Relaxed surfaces of YOsSi (Pnma)

Miller indices refer to the conventional cell with roughly a = 7.0 Å, b = 4.2 Å, c = 7.2 Å. A slab's termination, or an adsorbate's site, needn't be the most stable one. Unless it was free, the lattice is the bulk crystal's, which may come from another functional.

A (101) slab (12 Os, 12 Si and 12 Y atoms), relaxed in r2SCAN:
36
Lattice="4.2902 0 0 0 10.0045 0 0 0 28.5691" pbc="T T F"
Y 3.218 4.377 7.698
Y 1.073 9.201 7.689
Si 1.073 2.125 7.894
Os 3.218 7.255 8.418
Os 3.218 1.58 8.795
Si 1.073 6.194 8.779
Os 1.073 3.843 9.606
Si 3.218 9.255 9.749
Os 1.073 8.162 10.39
Y 1.073 1.038 10.829
Si 3.218 3.042 10.756
Y 3.218 6.11 10.912
Y 1.073 4.113 12.632
Si 1.073 7.165 12.776
Y 3.218 9.24 12.786
Os 3.218 2.151 13.175
Os 3.218 6.471 13.832
Si 1.073 1.069 13.866
Si 3.218 4.057 14.703
Os 1.073 8.66 14.737
Os 1.073 2.976 15.394
Y 1.073 5.891 15.783
Si 3.218 7.965 15.793
Y 3.218 1.013 15.937
Y 3.218 4.088 17.74
Y 1.073 9.021 17.657
Si 1.073 2.084 17.814
Os 3.218 6.969 18.179
Si 1.073 5.875 18.82
Os 3.218 1.283 18.963
Os 1.073 3.546 19.775
Si 3.218 8.937 19.79
Os 1.073 7.876 20.151
Si 3.218 3.001 20.675
Y 1.073 0.749 20.871
Y 3.218 5.929 20.88
